Relaxed structures: Cmcm Sr3Sn2O7(100) on Pm-3m BaSnO3(100)

1 cell of Sr3Sn2O7(100) on 2 of BaSnO3(100), with [010] along [011]; the film is strained by +2.1% and +0.7% in the plane and −0.8% along its normal. The learned potential PET-MAD placed the film on the substrate, for up to three pairs of terminations. DFT then relaxed up to 6 Å on each side of the interface, with the rest of the substrate held and the rest of the film rigid, and the same atoms of each slab alone.

The interface (10 Ba, 58 O, 18 Sn and 12 Sr atoms), relaxed in r2SCAN+rVV10:
98
Lattice="4.1233 4.1233 0 -4.1233 4.1233 0 0 0 51.84" pbc="T T F"
O 2.059 2.06 6.585
O 2.059 6.183 6.585
Ba -4.122 4.122 6.709
Ba 0.001 4.122 6.709
O 0 2.06 8.645
O -2.061 4.122 8.645
O 2.062 4.122 8.645
Sn -2.063 6.183 8.624
O 0 6.183 8.645
Sn 2.061 6.183 8.624
O -2.063 2.062 10.694
O 2.061 2.062 10.694
Ba -0.003 4.12 10.723
Ba 4.121 4.12 10.723
Sn -2.062 2.062 12.758
O 0 2.062 12.758
Sn 2.062 2.062 12.758
O -2.062 4.123 12.758
O 2.062 4.123 12.758
O 0 6.185 12.758
Ba 0 0 14.819
O -2.062 2.062 14.819
O 2.062 2.062 14.819
Ba 0 4.123 14.819
Sn -2.062 2.062 16.881
O 0 2.062 16.881
Sn 2.062 2.062 16.881
O -2.062 4.123 16.881
O 2.062 4.123 16.881
O 0 6.185 16.881
Ba 0 0 18.942
O -2.062 2.062 18.942
O 2.062 2.062 18.942
Ba 0 4.123 18.942
Sn -2.053 2.07 21.001
O 0.001 2.075 20.955
Sn 2.055 2.054 21.001
O -2.073 4.124 20.953
O 2.073 4.123 21.046
O 0.001 6.176 21.045
O -1.963 2.158 23.061
Ba 0.003 4.13 23.055
Ba 4.117 4.122 23.054
O -2.151 6.086 23.061
O 1.995 4.12 24.96
O 0.007 6.256 24.968
Sn -2.041 6.186 25.117
Sn 2.065 6.168 25.117
O 0.008 1.983 25.313
O -1.978 4.12 25.317
O 2.263 2.372 27.115
Sr -4.05 4.051 27.091
Sr 0.079 4.054 27.088
O 1.767 5.978 27.115
O -0.003 1.817 28.83
O -1.812 4.133 28.82
Sn -2.057 2.076 29.104
Sn 2.054 2.063 29.104
O 1.824 4.131 29.367
O -0.002 6.431 29.358
O -1.75 2.329 31.09
Sr -0.063 4.221 31.076
Sr 4.033 4.194 31.072
O -2.309 5.869 31.091
O 2.044 4.152 32.795
O -0.02 6.214 32.802
Sn -2.078 2.096 33.092
Sn 2.038 2.085 33.092
O -0.02 2.089 33.325
O -2.08 4.152 33.335
Sr 4.054 4.103 34.876
Sr 0.029 4.197 34.877
O 2.262 2.32 35.104
O 1.822 5.983 35.103
O 0.203 0.259 37.25
O -0.246 3.926 37.251
Sr 1.992 2.041 37.478
Sr -2.03 2.136 37.478
O 2.042 4.151 39.027
O -0.016 6.214 39.022
Sn -0.024 0.024 39.262
Sn -0.016 4.158 39.262
O -0.019 2.091 39.558
O -2.082 4.153 39.554
Sr -2.07 2.108 41.251
Sr 2.027 2.073 41.253
O 3.821 3.853 41.264
O 0.259 4.452 41.263
O -0.015 2.091 42.95
O -2.086 4.145 42.965
Sn 4.091 4.142 43.269
Sn -0.015 4.161 43.268
O 2.039 4.157 43.5
O -0.028 6.212 43.52
Sr 1.95 2.013 45.004
Sr -1.997 2.172 45.004
O -0.259 3.895 45.25
O 0.215 0.283 45.251

The strained slab of Cmcm Sr3Sn2O7(100) alone (28 O, 8 Sn and 12 Sr atoms), relaxed in r2SCAN+rVV10:
48
Lattice="4.1233 4.1233 0 -4.1233 4.1233 0 0 0 32" pbc="T T F"
O 2.215 2.398 6.923
O 1.74 6.039 6.922
Sr 0.238 4.065 7.128
Sr 0.075 8.019 7.128
O 0.006 1.74 8.69
O -1.732 4.128 8.68
Sn -2.038 2.066 8.908
Sn -2.054 6.173 8.908
O 1.768 4.129 9.204
O 0.005 6.489 9.197
Sr -0.083 0.086 10.931
O -1.744 2.318 10.911
Sr -0.075 4.223 10.932
O -2.295 5.869 10.913
O 2.05 4.152 12.622
O -0.014 6.214 12.629
Sn -2.072 2.096 12.919
Sn 2.044 2.085 12.919
O -0.014 2.089 13.152
O -2.074 4.152 13.162
Sr 4.06 4.103 14.703
Sr 0.035 4.197 14.704
O 2.268 2.32 14.931
O 1.827 5.983 14.93
O 0.209 0.259 17.077
O -0.24 3.926 17.078
Sr 1.998 2.041 17.306
Sr -2.024 2.136 17.305
O -0.011 6.214 18.849
O 2.048 4.151 18.854
Sn -0.018 0.024 19.089
Sn -0.01 4.158 19.089
O -0.014 2.091 19.385
O -2.076 4.153 19.381
Sr -2.064 2.108 21.078
Sr 2.033 2.073 21.08
O 3.827 3.853 21.09
O 0.265 4.452 21.09
O -0.009 2.091 22.777
O -2.08 4.145 22.792
Sn 4.097 4.142 23.096
Sn -0.009 4.161 23.096
O 2.045 4.157 23.327
O -0.022 6.212 23.347
Sr 1.956 2.013 24.831
Sr -1.991 2.172 24.831
O 0.221 0.283 25.078
O -0.253 3.895 25.077

The interface (10 Ba, 58 O, 18 Sn and 12 Sr atoms), relaxed in r2SCAN+rVV10:
98
Lattice="4.1233 4.1233 0 -4.1233 4.1233 0 0 0 53.76" pbc="T T F"
O -0.001 2.059 7.36
Sn 2.06 2.06 7.379
O -2.059 4.122 7.36
O 2.064 4.122 7.36
O -0.001 6.182 7.36
Sn 2.06 6.184 7.379
Ba -0.002 4.12 9.351
O -2.062 6.184 9.405
O 2.062 6.184 9.405
Ba -0.002 8.243 9.351
O 0.001 2.061 11.461
O -2.059 4.122 11.462
O 2.064 4.122 11.462
Sn -2.061 6.183 11.467
O 0.001 6.184 11.461
Sn 2.062 6.183 11.467
Ba 0 0 13.521
O -2.062 2.062 13.521
O 2.062 2.062 13.521
Ba 0 4.123 13.521
Sn -2.062 2.062 15.583
O 0 2.062 15.583
Sn 2.062 2.062 15.583
O -2.062 4.123 15.583
O 2.062 4.123 15.583
O 0 6.185 15.583
Ba 0 0 17.645
O -2.062 2.062 17.645
O 2.062 2.062 17.645
Ba 0 4.123 17.645
Sn -2.062 2.062 19.706
O 0 2.062 19.706
Sn 2.062 2.062 19.706
O -2.062 4.123 19.706
O 2.062 4.123 19.706
O 0 6.185 19.706
Ba 0.001 0.001 21.745
Ba -0.001 4.123 21.745
O -2.053 2.07 21.767
O 2.053 2.053 21.767
O 0 2.065 23.819
Sn 2.065 2.066 23.84
O -2.064 4.124 23.818
O 2.058 4.124 23.781
O 0 6.189 23.781
Sn 2.058 6.182 23.84
Ba 0.002 0.005 25.722
Ba -0.003 4.122 25.722
O -2.03 6.21 25.911
O 2.037 6.154 25.911
O -0.098 3.783 28.244
O -3.785 4.23 28.244
Sr 1.965 2.047 28.407
Sr -2.043 2.158 28.408
O 2.125 4.295 29.998
O -0.168 6.124 29.99
Sn 0.065 4.075 30.241
Sn 0.052 8.184 30.24
O 0.271 2.002 30.521
O -1.999 3.854 30.516
Sr -1.92 1.947 32.238
O 0.313 4.38 32.237
Sr -1.944 6.047 32.238
O -0.243 7.926 32.238
O 0.084 1.983 33.943
O -1.98 4.045 33.95
Sn 0.085 4.05 34.239
Sn 0.078 8.162 34.24
O 2.144 4.044 34.472
O 0.083 6.106 34.482
Sr -1.931 2.029 36.024
Sr -2.03 6.057 36.024
O -0.139 3.814 36.251
O -3.822 4.274 36.251
O 1.917 5.88 38.398
O -1.757 6.336 38.398
Sr 0.134 4.09 38.626
Sr 0.032 8.119 38.626
O 0.082 1.982 40.174
O -1.976 4.045 40.169
Sn -1.976 1.989 40.41
Sn -1.984 6.101 40.409
O 2.144 4.045 40.706
O 0.082 6.107 40.701
O -1.701 2.283 42.411
Sr 0.093 4.062 42.399
O -2.263 5.807 42.411
Sr 0.067 8.15 42.401
O 2.149 4.045 44.097
O 0.078 6.099 44.113
Sn -1.975 1.992 44.416
Sn -1.992 6.097 44.416
O 0.079 1.988 44.647
O -1.988 4.043 44.667
Sr 0.167 4.126 46.151
Sr -0.01 8.09 46.151
O 1.904 5.849 46.397
O -1.745 6.361 46.398
